Relaxed structures from a DFT study of the 180° domain wall on (11-20) in wurtzite Al0.833Ga0.167N

They can include metastable forms and reference structures, such as a clean host or a free molecule. Learned potentials proposed many of the starting structures, and made any amorphous part.

The alloy with the wall at one place (Al100Ga20N120), relaxed in r2SCAN+rVV10:
240
Lattice="10.0237 0 0.0007 0 10.7901 0 0.0013 2.6966 23.4401" pbc="T T T"
N 2.76 2.979 0.821
Ga 4.75 3.012 0.849
N 7.85 2.982 0.825
Al 9.774 2.994 0.832
N 0.313 4.763 0.822
Al 2.227 4.755 0.831
N 5.36 4.811 0.834
Al 7.273 4.752 0.82
N 7.872 8.319 0.825
N 2.817 8.375 0.815
Al 4.731 8.366 0.833
Al 9.78 8.374 0.821
Al 2.23 10.14 0.819
N 5.324 10.112 0.821
Ga 7.299 10.132 0.838
N 0.311 10.151 0.825
N 7.872 5.69 2.329
N 0.36 7.439 2.327
Al 2.242 7.463 2.346
Al 7.231 7.457 2.347
N 2.781 0.281 2.356
Ga 4.726 0.273 2.372
N 7.877 0.292 2.408
Al 9.766 0.281 2.362
N 0.323 2.074 2.365
Al 2.21 2.072 2.358
N 5.384 2.087 2.406
Al 7.272 2.072 2.361
N 2.834 5.669 2.358
Al 4.727 5.678 2.358
Al 9.759 5.666 2.356
N 5.337 7.46 2.359
N 7.873 2.933 3.928
N 2.828 2.959 3.914
Al 4.73 2.97 3.934
Al 9.766 2.969 3.928
N 0.331 4.769 3.918
Al 2.237 4.758 3.911
N 5.287 4.766 3.911
Ga 7.24 4.765 3.919
N 2.854 8.387 3.879
Al 4.753 8.36 3.917
N 7.786 8.363 3.905
Ga 9.735 8.367 3.91
N 0.346 10.203 3.927
Al 2.238 10.169 3.924
Al 7.248 10.169 3.936
N 5.354 10.144 3.967
N 5.347 7.435 5.45
N 0.34 2.073 5.483
Al 2.24 2.069 5.477
N 5.344 2.073 5.476
Al 7.251 2.065 5.479
N 2.846 5.618 5.473
Al 4.738 5.654 5.475
N 7.861 5.684 5.512
Al 9.752 5.651 5.48
N 0.29 7.442 5.507
Ga 2.229 7.46 5.468
Al 7.246 7.465 5.473
N 2.841 11.064 5.478
Al 4.744 11.072 5.485
N 7.857 11.067 5.48
Al 9.756 11.073 5.483
N 2.839 2.963 7.037
Al 4.745 2.96 7.034
N 7.854 2.96 7.031
Al 9.757 2.963 7.038
N 5.363 4.74 6.999
N 0.326 4.756 7.034
Al 2.223 4.751 7.024
Al 7.258 4.752 7.035
Ga 4.735 8.382 7.032
N 7.857 8.396 6.991
Al 9.752 8.375 7.041
N 0.327 10.172 7.035
Al 2.227 10.184 7.036
N 5.364 10.217 7.041
Al 7.26 10.181 7.034
N 2.792 8.395 7.067
N 0.334 2.07 8.594
Al 2.239 2.063 8.589
N 5.348 2.076 8.589
Al 7.252 2.069 8.586
N 7.856 5.619 8.596
N 2.789 5.685 8.552
Ga 4.734 5.653 8.593
Al 9.752 5.662 8.585
N 0.313 7.464 8.592
Al 2.212 7.475 8.597
N 5.325 7.488 8.637
Ga 7.261 7.466 8.586
N 2.84 11.063 8.591
Al 4.745 11.073 8.597
N 7.854 11.068 8.592
Al 9.757 11.066 8.591
N 7.852 2.957 10.143
N 0.276 4.754 10.149
N 2.824 8.373 10.147
N 7.894 8.42 10.15
N 0.345 10.167 10.14
Al 2.236 10.168 10.149
N 5.345 10.16 10.146
Al 7.244 10.179 10.147
N 2.859 2.927 10.15
Al 4.75 2.959 10.152
Al 9.743 2.958 10.153
N 5.359 4.738 10.196
Al 7.253 4.745 10.16
Ga 2.214 4.753 10.156
Al 4.717 8.383 10.169
Al 9.775 8.375 10.154
Al 2.247 2.037 11.686
N 5.358 2.029 11.651
Al 7.268 2.042 11.675
N 0.329 2.057 11.682
N 7.855 5.64 11.686
N 2.83 5.695 11.713
Al 4.741 5.696 11.686
Al 9.765 5.689 11.682
Ga 7.269 7.449 11.679
N 0.331 7.451 11.675
Al 2.245 7.452 11.68
N 5.28 7.47 11.697
N 2.833 11.064 11.684
Al 4.752 11.071 11.678
N 7.847 11.07 11.674
Al 9.763 11.081 11.666
Al 0.424 2.997 13.317
N 2.346 2.979 13.321
Ga 5.426 2.993 13.331
N 7.412 2.975 13.305
Al 2.919 4.75 13.337
Al 7.96 4.742 13.333
N 4.833 4.799 13.333
N 9.879 4.763 13.32
Al 0.425 8.375 13.316
N 2.342 8.375 13.321
Al 5.426 8.388 13.333
Al 2.939 10.134 13.321
Al 7.938 10.149 13.316
N 9.85 10.129 13.287
N 4.851 10.152 13.318
N 7.332 8.398 13.369
N 9.834 7.435 14.817
Al 2.951 7.456 14.838
Ga 0.454 11.073 14.842
Al 5.441 11.06 14.846
N 7.331 11.095 14.817
N 4.827 2.048 14.894
Al 2.94 2.075 14.854
Al 7.956 2.077 14.85
N 9.845 2.113 14.857
Al 0.437 5.661 14.854
N 2.332 5.672 14.867
Al 5.45 5.673 14.858
N 7.347 5.659 14.855
Al 7.947 7.45 14.854
N 4.842 7.458 14.854
N 2.396 11.067 14.852
Al 0.432 2.977 16.419
N 2.334 2.966 16.41
Al 5.445 2.97 16.416
N 7.349 2.967 16.412
Al 2.938 4.759 16.411
N 4.846 4.762 16.402
Al 7.95 4.762 16.413
N 9.852 4.769 16.413
N 7.344 8.314 16.42
Ga 0.444 8.351 16.414
N 2.385 8.384 16.375
Al 5.448 8.359 16.402
Al 2.963 10.173 16.416
N 4.866 10.158 16.41
Ga 7.937 10.164 16.417
N 9.874 10.186 16.45
N 4.89 7.43 17.936
Al 2.936 2.075 17.967
N 4.839 2.074 17.959
Al 7.949 2.079 17.972
N 9.854 2.075 17.972
Al 0.424 5.648 17.976
N 2.317 5.617 17.968
Al 5.457 5.644 17.953
N 7.358 5.651 17.975
Al 7.955 7.447 17.977
N 9.851 7.434 18.011
Ga 2.946 7.453 17.979
Al 0.446 11.077 17.985
N 2.344 11.067 17.964
Al 5.437 11.074 17.959
N 7.33 11.088 18.016
Al 0.432 2.968 19.526
N 2.328 2.963 19.523
Al 5.444 2.969 19.503
N 7.35 2.97 19.529
N 4.828 4.749 19.481
Al 2.927 4.756 19.528
Al 7.961 4.759 19.527
N 9.858 4.758 19.536
Al 0.426 8.366 19.537
Ga 5.466 8.37 19.522
N 7.418 8.368 19.534
Al 2.92 10.17 19.526
N 4.808 10.183 19.484
Al 7.976 10.17 19.528
N 9.873 10.169 19.528
N 2.321 8.383 19.564
N 4.8 12.876 21.03
Al 0.435 5.667 21.088
N 2.329 5.67 21.077
Ga 5.457 5.675 21.071
N 7.405 5.675 21.084
Al 2.922 7.464 21.103
N 4.81 7.49 21.119
Al 7.981 7.466 21.094
N 9.868 7.461 21.096
Al 0.44 11.064 21.09
N 2.332 11.066 21.087
Ga 5.456 11.065 21.083
N 7.405 11.066 21.092
Al 2.914 12.859 21.085
Al 7.973 12.861 21.078
N 9.865 12.856 21.082
Al 0.415 2.987 22.62
N 2.329 2.974 22.62
Ga 5.419 2.988 22.6
N 7.402 2.998 22.593
Al 2.891 4.749 22.62
N 4.792 4.767 22.615
Al 7.969 4.759 22.622
N 9.882 4.763 22.63
Al 0.429 8.384 22.622
N 2.339 8.373 22.633
Al 5.449 8.395 22.623
N 7.367 8.37 22.611
Al 2.92 10.139 22.615
N 4.835 10.136 22.647
Al 7.968 10.128 22.614
N 9.882 10.15 22.616

The alloy with the wall at one place (Al100Ga20N120), relaxed in r2SCAN+rVV10:
240
Lattice="10.0237 0 -0.0007 0 10.7901 0.0002 -0.0019 2.6971 23.44" pbc="T T T"
N 2.771 2.975 0.8
Ga 4.757 2.994 0.825
N 7.834 2.978 0.82
Al 9.755 2.995 0.816
Al 2.222 4.747 0.832
Al 7.262 4.744 0.831
N 0.303 4.761 0.816
N 5.348 4.8 0.83
N 2.834 8.376 0.817
Al 4.744 8.381 0.821
Al 9.765 8.38 0.821
N 0.337 10.131 0.786
Al 2.245 10.138 0.814
N 5.322 10.149 0.812
Al 7.238 10.144 0.816
N 7.852 8.396 0.867
N 2.825 0.282 2.342
Al 4.719 0.269 2.337
N 7.81 0.298 2.32
Ga 9.747 0.283 2.345
Al 2.226 2.071 2.346
Al 9.745 5.662 2.349
N 0.351 7.435 2.319
Al 7.226 7.449 2.35
Al 2.237 7.455 2.336
N 5.334 7.457 2.346
N 5.35 2.041 2.389
N 0.34 2.118 2.355
Al 7.239 2.081 2.352
N 2.833 5.661 2.359
Al 4.729 5.67 2.355
N 7.85 5.669 2.357
N 2.832 2.962 3.906
Al 4.735 2.968 3.912
N 7.845 2.97 3.909
Al 9.749 2.978 3.916
N 0.324 4.772 3.913
Al 2.229 4.756 3.909
N 5.34 4.758 3.895
Al 7.244 4.764 3.909
N 7.795 8.322 3.914
N 2.837 8.374 3.874
Al 4.732 8.353 3.9
Ga 9.738 8.356 3.909
N 0.357 10.182 3.948
Al 2.25 10.169 3.909
N 5.262 10.16 3.904
Ga 7.212 10.167 3.919
Al 4.745 5.645 5.45
N 5.34 7.43 5.428
N 0.331 2.078 5.467
Al 2.233 2.073 5.467
N 5.336 2.07 5.457
Al 7.243 2.08 5.466
N 2.849 5.612 5.47
Al 9.736 5.645 5.472
N 7.838 5.654 5.466
N 0.279 7.432 5.512
Al 7.239 7.447 5.48
Ga 2.22 7.452 5.467
N 2.823 11.065 5.476
Al 4.722 11.074 5.457
N 7.864 11.09 5.497
Al 9.757 11.075 5.478
N 2.831 2.962 7.031
Al 4.735 2.969 7.004
N 7.852 2.969 7.015
Al 9.749 2.968 7.019
N 5.356 4.745 6.983
N 0.319 4.761 7.028
Al 2.219 4.753 7.025
Al 7.253 4.761 7.023
Ga 4.734 8.366 7.015
N 7.833 8.364 7.025
Al 9.733 8.368 7.038
N 0.306 10.163 7.029
Al 2.203 10.173 7.023
N 5.373 10.188 6.974
Al 7.261 10.166 7.025
N 2.789 8.386 7.067
N 5.376 2.086 8.535
N 0.318 2.065 8.572
Al 2.208 2.071 8.584
Al 7.264 2.067 8.571
N 2.774 5.668 8.584
Ga 4.722 5.67 8.57
N 7.852 5.675 8.57
Al 9.746 5.67 8.582
N 0.31 7.464 8.589
Al 2.199 7.464 8.6
N 5.371 7.484 8.62
Al 7.257 7.464 8.591
N 2.776 11.068 8.583
Ga 4.722 11.063 8.575
N 7.847 11.062 8.589
Al 9.742 11.065 8.59
N 2.759 2.974 10.13
Ga 4.75 2.979 10.11
N 7.869 2.997 10.075
Al 9.777 2.993 10.107
Al 2.213 4.75 10.124
N 0.302 4.77 10.122
N 5.383 4.759 10.117
Al 7.287 4.758 10.111
N 2.808 8.371 10.119
Al 4.725 8.388 10.12
N 7.846 8.372 10.119
Al 9.757 8.389 10.118
Al 2.223 10.136 10.114
N 5.334 10.132 10.14
Al 7.249 10.131 10.108
N 0.309 10.154 10.116
N 9.923 2.067 11.747
Al 2.889 2.039 11.768
N 4.8 2.007 11.775
Ga 7.934 2.046 11.761
Al 0.404 5.694 11.765
N 2.325 5.679 11.761
Ga 5.428 5.706 11.789
N 7.421 5.675 11.758
Al 2.904 7.447 11.765
N 4.815 7.502 11.769
Al 7.95 7.453 11.759
N 9.867 7.464 11.76
N 7.332 11.034 11.758
Al 0.421 11.076 11.756
N 2.334 11.053 11.755
Al 5.422 11.058 11.77
Al 0.434 2.98 13.293
N 2.327 2.973 13.305
Ga 5.431 2.966 13.313
N 7.37 2.994 13.332
Al 2.905 4.767 13.294
N 4.789 4.783 13.341
Al 7.968 4.772 13.299
N 9.86 4.771 13.303
Al 0.44 8.366 13.287
N 2.332 8.37 13.3
Al 5.428 8.372 13.301
N 7.317 8.381 13.26
N 9.823 10.136 13.254
Al 2.943 10.155 13.279
N 4.835 10.157 13.305
Al 7.938 10.157 13.287
Al 2.928 7.456 14.85
N 9.899 7.466 14.85
Ga 0.421 11.063 14.849
N 2.361 11.081 14.811
N 7.354 11.061 14.846
N 4.824 2.042 14.912
Al 2.93 2.081 14.862
Al 7.941 2.07 14.873
N 9.832 2.117 14.855
N 7.323 5.623 14.855
Al 0.434 5.664 14.862
N 2.329 5.662 14.859
Al 5.424 5.668 14.873
N 4.837 7.462 14.853
Ga 7.948 7.461 14.853
Al 5.447 11.057 14.851
Al 0.421 2.981 16.416
N 2.32 2.974 16.412
Al 5.434 2.978 16.425
N 7.337 2.971 16.42
Al 2.924 4.766 16.414
N 4.829 4.766 16.417
Al 7.938 4.761 16.416
N 9.843 4.774 16.414
N 2.316 8.318 16.408
Al 5.438 8.345 16.409
Al 0.427 8.352 16.42
N 4.879 10.133 16.383
N 9.841 10.137 16.448
Ga 2.937 10.156 16.411
Al 7.944 10.162 16.404
N 7.332 8.378 16.452
N 4.815 7.435 17.936
N 7.386 11.093 17.935
Al 2.917 2.087 17.972
N 4.813 2.123 17.979
Al 7.951 2.091 17.972
N 9.851 2.079 17.968
Al 0.421 5.661 17.974
N 2.324 5.655 17.974
Al 5.432 5.655 17.97
N 7.338 5.662 17.968
Al 2.92 7.448 17.964
Al 7.954 7.448 17.968
N 9.851 7.455 17.971
Al 0.425 11.072 17.974
N 2.319 11.093 17.996
Ga 5.442 11.078 17.973
Al 0.421 2.973 19.526
N 2.322 2.97 19.53
Al 5.432 2.979 19.534
N 7.339 2.974 19.526
Al 2.926 4.759 19.524
N 4.835 4.773 19.53
Al 7.938 4.766 19.524
N 9.839 4.765 19.526
N 7.39 8.319 19.532
Al 0.426 8.355 19.526
N 2.32 8.376 19.49
Ga 5.443 8.354 19.525
Al 2.908 10.169 19.53
Ga 7.972 10.166 19.526
N 9.917 10.166 19.54
N 4.801 10.178 19.561
N 2.298 5.621 21.08
Al 0.412 5.658 21.09
Al 5.45 5.652 21.087
N 7.346 5.656 21.087
N 4.864 7.429 21.13
Al 7.961 7.44 21.096
Ga 2.928 7.452 21.093
N 9.856 7.457 21.088
Al 0.447 11.075 21.098
N 2.337 11.072 21.092
Al 5.415 11.075 21.096
N 7.299 11.114 21.077
Al 2.93 12.862 21.084
N 4.823 12.862 21.08
Al 7.944 12.877 21.085
N 9.841 12.858 21.078
Al 0.419 2.988 22.607
N 2.335 2.971 22.614
Al 5.42 2.977 22.61
N 7.34 2.976 22.618
Al 2.911 4.734 22.612
N 4.824 4.729 22.583
Al 7.93 4.739 22.623
N 9.845 4.75 22.623
N 7.348 8.332 22.616
Al 0.414 8.388 22.618
Al 5.436 8.391 22.623
Al 2.922 10.149 22.619
Ga 7.918 10.146 22.612
N 4.843 10.151 22.62
N 9.899 10.163 22.623
N 2.323 8.396 22.657

The alloy with the wall at one place (Al100Ga20N120), relaxed in r2SCAN+rVV10:
240
Lattice="10.0237 0 0 0 10.7901 0 -0.0035 2.6976 23.4399" pbc="T T T"
N 2.771 2.974 0.8
Ga 4.757 2.994 0.824
N 7.834 2.978 0.819
Al 9.755 2.995 0.816
Al 2.222 4.746 0.832
Al 7.262 4.744 0.831
N 0.303 4.761 0.816
N 5.349 4.8 0.829
N 2.835 8.375 0.818
Al 4.744 8.381 0.82
Al 9.765 8.38 0.822
N 0.338 10.131 0.786
Al 2.246 10.138 0.815
N 5.323 10.149 0.812
Al 7.239 10.144 0.816
N 7.852 8.396 0.866
N 2.825 0.282 2.343
Al 4.719 0.268 2.337
N 7.81 0.298 2.32
Ga 9.747 0.283 2.345
Al 2.226 2.07 2.345
Al 9.745 5.662 2.349
N 0.351 7.435 2.319
Al 7.226 7.449 2.349
Al 2.237 7.455 2.336
N 5.334 7.457 2.344
N 5.35 2.041 2.388
N 0.34 2.117 2.356
Al 7.239 2.081 2.351
N 2.833 5.661 2.359
Al 4.729 5.67 2.354
N 7.85 5.669 2.357
N 2.832 2.962 3.906
Al 4.734 2.967 3.91
N 7.846 2.97 3.909
Al 9.75 2.977 3.918
N 0.324 4.772 3.913
Al 2.228 4.755 3.909
N 5.34 4.756 3.894
Al 7.244 4.764 3.909
N 7.795 8.322 3.913
N 2.837 8.373 3.875
Al 4.732 8.352 3.899
Ga 9.739 8.356 3.911
N 0.357 10.182 3.948
Al 2.251 10.168 3.911
N 5.262 10.159 3.904
Ga 7.213 10.167 3.918
Al 4.744 5.646 5.445
N 5.34 7.429 5.425
N 0.331 2.078 5.468
Al 2.231 2.071 5.465
N 5.335 2.07 5.455
Al 7.243 2.079 5.463
N 2.848 5.611 5.471
Al 9.734 5.646 5.47
N 7.837 5.654 5.466
N 0.278 7.434 5.514
Al 7.238 7.446 5.477
Ga 2.219 7.45 5.467
N 2.823 11.063 5.479
Al 4.721 11.075 5.454
N 7.864 11.089 5.496
Al 9.757 11.075 5.478
N 2.832 2.966 7.028
Al 4.729 2.97 7.003
N 7.857 2.974 7.011
Al 9.748 2.969 7.027
N 5.361 4.74 6.979
N 0.321 4.756 7.022
Al 2.214 4.752 7.029
Al 7.253 4.758 7.028
Ga 4.728 8.366 7.014
N 7.837 8.367 7.022
Al 9.729 8.372 7.044
N 0.312 10.16 7.029
Al 2.203 10.171 7.034
N 5.378 10.179 6.969
Al 7.261 10.164 7.029
N 2.792 8.389 7.068
N 5.364 2.081 8.506
Al 7.272 2.05 8.537
Ga 4.74 5.687 8.534
Ga 4.754 11.078 8.545
N 0.31 2.067 8.561
Al 2.229 2.053 8.561
N 2.748 5.673 8.566
N 7.846 5.675 8.555
Al 9.767 5.687 8.552
Al 2.203 7.446 8.573
Al 7.271 7.444 8.56
N 0.29 7.464 8.573
N 5.364 7.474 8.586
N 2.765 11.067 8.576
N 7.842 11.071 8.562
Al 9.761 11.087 8.562
Al 0.42 2.994 10.201
N 2.331 2.976 10.201
Ga 5.415 2.982 10.21
N 7.398 2.997 10.157
Al 2.884 4.752 10.211
N 4.784 4.762 10.22
Al 7.962 4.757 10.197
N 9.874 4.765 10.199
Al 0.402 8.389 10.213
N 2.317 8.37 10.208
Al 5.443 8.388 10.218
N 7.363 8.372 10.202
Al 2.908 10.132 10.207
N 4.821 10.129 10.23
Al 7.939 10.14 10.198
N 9.854 10.158 10.2
N 4.796 2.016 11.746
Al 2.905 2.06 11.736
Ga 7.971 2.06 11.732
N 9.915 2.064 11.743
Al 0.424 5.675 11.737
N 2.316 5.678 11.746
N 7.399 5.67 11.739
Al 2.92 7.467 11.733
N 4.811 7.511 11.742
Al 7.958 7.471 11.731
N 9.849 7.464 11.744
Al 5.429 11.044 11.74
N 7.317 11.028 11.728
Al 0.439 11.054 11.727
N 2.325 11.053 11.738
Ga 5.449 5.687 11.753
Al 0.435 2.979 13.304
N 2.334 2.971 13.301
Ga 5.432 2.965 13.315
N 7.377 2.987 13.327
Al 2.908 4.771 13.3
N 4.796 4.789 13.338
Al 7.964 4.771 13.303
N 9.862 4.775 13.299
Al 0.436 8.362 13.293
N 2.336 8.366 13.298
Al 5.423 8.37 13.304
N 7.319 8.376 13.259
N 9.825 10.138 13.253
Al 2.941 10.158 13.285
N 4.839 10.164 13.303
Al 7.932 10.159 13.287
Al 2.927 7.457 14.848
Ga 0.419 11.061 14.847
N 2.36 11.083 14.813
Al 5.447 11.057 14.849
N 7.354 11.062 14.844
N 4.825 2.043 14.91
Al 2.93 2.082 14.859
Al 7.941 2.071 14.87
N 9.833 2.116 14.859
N 7.324 5.624 14.855
Al 0.433 5.663 14.86
N 2.329 5.662 14.861
Al 5.424 5.668 14.87
N 4.836 7.462 14.852
Ga 7.947 7.463 14.851
N 9.898 7.465 14.852
Al 0.422 2.981 16.418
N 2.321 2.974 16.411
Al 5.435 2.978 16.424
N 7.337 2.971 16.419
Al 2.925 4.766 16.414
N 4.83 4.766 16.417
Al 7.939 4.761 16.416
N 9.843 4.774 16.415
N 2.316 8.318 16.408
Al 5.438 8.346 16.409
Al 0.427 8.353 16.421
N 4.879 10.134 16.382
N 9.841 10.137 16.449
Ga 2.938 10.156 16.412
Al 7.944 10.161 16.403
N 7.332 8.378 16.452
N 4.815 7.435 17.935
N 7.386 11.093 17.934
Al 2.918 2.088 17.971
N 4.813 2.123 17.978
Al 7.951 2.091 17.971
N 9.851 2.079 17.97
Al 0.421 5.661 17.974
N 2.324 5.655 17.974
Al 5.432 5.656 17.97
N 7.338 5.662 17.968
Al 2.92 7.449 17.964
Al 7.955 7.449 17.967
N 9.851 7.454 17.972
Al 0.425 11.072 17.974
N 2.319 11.093 17.996
Ga 5.442 11.078 17.972
Al 0.421 2.973 19.526
N 2.323 2.97 19.53
Al 5.432 2.979 19.534
N 7.339 2.974 19.526
Al 2.927 4.759 19.524
N 4.835 4.773 19.529
Al 7.938 4.766 19.523
N 9.839 4.765 19.526
N 7.39 8.32 19.532
Al 0.426 8.355 19.526
N 2.321 8.376 19.49
Ga 5.443 8.354 19.525
Al 2.908 10.169 19.53
Ga 7.973 10.166 19.525
N 9.917 10.166 19.54
N 4.801 10.178 19.56
N 2.298 5.621 21.08
Al 0.412 5.658 21.09
Al 5.45 5.652 21.086
N 7.346 5.656 21.087
N 4.865 7.429 21.129
Al 7.962 7.44 21.096
Ga 2.928 7.452 21.093
N 9.856 7.457 21.089
Al 0.447 11.075 21.098
N 2.337 11.072 21.092
Al 5.415 11.075 21.095
N 7.299 11.114 21.076
Al 2.93 12.863 21.084
N 4.823 12.862 21.079
Al 7.945 12.877 21.085
N 9.841 12.857 21.079
Al 0.419 2.988 22.607
N 2.335 2.971 22.614
Al 5.42 2.977 22.609
N 7.34 2.976 22.618
Al 2.911 4.734 22.611
N 4.824 4.729 22.583
Al 7.93 4.738 22.622
N 9.845 4.75 22.623
N 7.348 8.332 22.616
Al 0.415 8.388 22.618
Al 5.436 8.391 22.622
Al 2.922 10.149 22.619
Ga 7.918 10.146 22.612
N 4.843 10.151 22.619
N 9.899 10.163 22.624
N 2.323 8.396 22.657

The alloy with the wall at one place (Al100Ga20N120), relaxed in r2SCAN+rVV10:
240
Lattice="10.0237 0 0 0 10.7901 0 -0.0035 2.6976 23.4399" pbc="T T T"
N 2.779 2.976 0.804
Ga 4.765 2.994 0.828
N 7.841 2.979 0.823
Al 9.763 2.996 0.82
Al 2.23 4.747 0.836
Al 7.27 4.745 0.835
N 0.311 4.762 0.82
N 5.356 4.801 0.834
N 2.842 8.376 0.821
Al 4.752 8.382 0.824
Al 9.773 8.381 0.826
N 0.346 10.132 0.79
Al 2.253 10.139 0.818
N 5.33 10.15 0.816
Al 7.246 10.145 0.82
N 7.86 8.397 0.87
N 2.834 0.283 2.346
Al 4.727 0.27 2.341
N 7.818 0.299 2.324
Ga 9.755 0.284 2.349
Al 2.234 2.072 2.349
N 0.359 7.435 2.323
Al 2.245 7.456 2.339
N 5.342 7.458 2.349
N 5.358 2.042 2.393
N 0.348 2.118 2.36
Al 7.247 2.082 2.356
N 2.841 5.662 2.363
Al 4.737 5.671 2.359
N 7.858 5.67 2.361
Al 9.753 5.663 2.354
Al 7.234 7.45 2.353
N 2.84 2.963 3.909
Al 4.743 2.969 3.916
N 7.854 2.971 3.913
Al 9.757 2.978 3.921
N 0.332 4.773 3.917
Al 2.237 4.757 3.913
N 5.348 4.759 3.899
Al 7.252 4.765 3.913
N 7.803 8.323 3.917
N 2.845 8.375 3.878
Al 4.74 8.354 3.903
Ga 9.747 8.357 3.914
Al 2.258 10.169 3.913
N 5.27 10.161 3.909
Ga 7.22 10.168 3.922
N 0.365 10.183 3.952
N 5.349 7.432 5.43
N 0.339 2.079 5.471
Al 2.24 2.073 5.469
N 5.344 2.071 5.461
Al 7.251 2.081 5.468
N 2.857 5.613 5.474
Al 4.752 5.647 5.453
Al 9.743 5.646 5.476
N 7.846 5.655 5.47
N 0.287 7.433 5.516
Al 7.248 7.448 5.482
Ga 2.228 7.452 5.471
N 2.832 11.066 5.48
Al 4.73 11.076 5.461
N 7.872 11.091 5.5
Al 9.764 11.075 5.482
N 2.839 2.964 7.033
Al 4.744 2.969 7.01
N 7.859 2.971 7.017
Al 9.756 2.967 7.026
N 5.363 4.747 6.987
N 0.327 4.76 7.031
Al 2.227 4.755 7.03
Al 7.261 4.762 7.028
Ga 4.743 8.367 7.019
N 7.843 8.366 7.027
Al 9.743 8.367 7.044
N 0.316 10.162 7.032
Al 2.213 10.174 7.028
N 5.381 10.189 6.979
Al 7.27 10.168 7.03
N 2.798 8.387 7.071
N 5.378 2.096 8.544
N 0.321 2.068 8.58
Al 2.216 2.072 8.579
Al 7.271 2.072 8.569
N 2.777 5.666 8.59
Ga 4.734 5.669 8.572
N 7.855 5.671 8.575
Al 9.755 5.668 8.581
N 0.315 7.468 8.597
Al 2.212 7.468 8.601
N 5.377 7.492 8.622
Al 7.269 7.467 8.587
N 2.782 11.065 8.589
Ga 4.736 11.065 8.578
N 7.852 11.061 8.591
Al 9.755 11.061 8.589
N 2.773 2.974 10.143
Ga 4.721 2.969 10.141
N 7.882 2.997 10.096
Al 9.767 2.971 10.144
N 0.313 4.769 10.143
N 5.399 4.765 10.148
Al 7.282 4.777 10.143
N 2.837 8.366 10.146
N 7.861 8.365 10.141
N 0.334 10.155 10.139
Al 2.224 10.156 10.15
Al 7.253 10.15 10.14
Al 2.199 4.767 10.152
Al 4.733 8.375 10.153
Al 9.75 8.369 10.155
N 5.361 10.144 10.172
Al 2.234 2.039 11.686
N 5.314 2.021 11.692
Ga 7.289 2.046 11.66
N 0.316 2.056 11.683
N 2.763 5.669 11.688
Ga 4.753 5.703 11.681
N 7.85 5.688 11.684
Al 9.77 5.697 11.678
Al 2.238 7.448 11.675
N 0.323 7.464 11.682
N 5.343 7.505 11.681
Al 7.259 7.453 11.669
N 7.865 11.025 11.667
N 2.824 11.062 11.675
Al 4.742 11.061 11.681
Al 9.771 11.073 11.667
Al 0.412 2.995 13.322
N 2.333 2.973 13.324
N 7.393 2.997 13.345
Al 2.895 4.746 13.329
Al 7.954 4.759 13.323
N 9.871 4.77 13.32
Al 0.439 8.38 13.324
N 2.356 8.37 13.318
Al 5.435 8.394 13.334
N 7.344 8.393 13.297
Al 2.936 10.135 13.316
Al 7.948 10.141 13.32
N 9.857 10.127 13.291
N 4.85 10.156 13.324
Ga 5.414 2.991 13.355
N 4.797 4.782 13.374
Al 2.941 7.452 14.847
N 2.365 11.084 14.819
Al 5.458 11.06 14.846
N 7.358 11.067 14.848
N 4.824 2.038 14.92
Al 2.935 2.079 14.86
Al 7.95 2.072 14.867
N 9.835 2.112 14.865
N 7.327 5.63 14.86
Al 0.441 5.664 14.86
N 2.33 5.666 14.866
Al 5.435 5.675 14.874
N 4.842 7.463 14.856
Ga 7.962 7.46 14.857
N 9.904 7.46 14.859
Ga 0.434 11.066 14.856
Al 0.428 2.982 16.422
N 2.327 2.973 16.415
Al 5.441 2.98 16.431
N 7.343 2.971 16.421
Al 2.932 4.766 16.419
N 4.837 4.769 16.421
Al 7.945 4.761 16.42
N 9.849 4.775 16.418
N 2.325 8.317 16.41
Al 5.447 8.348 16.415
Al 0.436 8.353 16.428
N 4.889 10.136 16.384
Ga 2.948 10.155 16.418
Al 7.952 10.163 16.409
N 7.34 8.379 16.458
N 9.848 10.137 16.456
N 4.822 7.436 17.939
N 7.393 11.095 17.939
Al 2.924 2.088 17.975
N 4.82 2.124 17.983
Al 7.958 2.093 17.974
N 9.858 2.079 17.974
Al 0.428 5.66 17.977
N 2.331 5.655 17.978
Al 5.439 5.656 17.974
N 7.346 5.663 17.971
Al 2.928 7.449 17.967
Al 7.962 7.45 17.973
N 9.859 7.454 17.977
Al 0.432 11.072 17.979
N 2.327 11.093 18
Ga 5.45 11.079 17.975
Al 0.429 2.973 19.53
N 2.33 2.971 19.534
Al 5.44 2.98 19.538
N 7.346 2.975 19.529
Al 2.934 4.76 19.528
N 4.842 4.774 19.534
Al 7.946 4.767 19.527
N 9.847 4.766 19.53
N 7.398 8.32 19.537
Al 0.434 8.356 19.53
N 2.328 8.377 19.493
Ga 5.451 8.355 19.529
Al 2.916 10.169 19.534
Ga 7.98 10.167 19.529
N 9.925 10.167 19.546
N 4.809 10.179 19.564
N 2.306 5.622 21.084
Al 0.42 5.658 21.094
Al 5.458 5.652 21.091
N 7.354 5.657 21.091
N 4.872 7.43 21.134
Al 7.969 7.441 21.101
Ga 2.936 7.452 21.097
N 9.864 7.457 21.093
Al 0.455 11.076 21.103
N 2.345 11.073 21.096
Al 5.423 11.076 21.099
N 7.307 11.115 21.081
Al 2.938 12.863 21.088
N 4.831 12.863 21.084
Al 7.952 12.878 21.088
N 9.849 12.858 21.083
Al 0.426 2.989 22.611
N 2.343 2.972 22.618
Al 5.428 2.978 22.613
N 7.348 2.977 22.622
Al 2.918 4.735 22.616
N 4.832 4.73 22.587
Al 7.937 4.739 22.626
N 9.853 4.75 22.627
N 7.356 8.333 22.62
Al 0.422 8.389 22.623
Al 5.444 8.392 22.627
Al 2.93 10.15 22.623
Ga 7.926 10.147 22.616
N 4.851 10.152 22.623
N 9.907 10.164 22.628
N 2.331 8.397 22.661
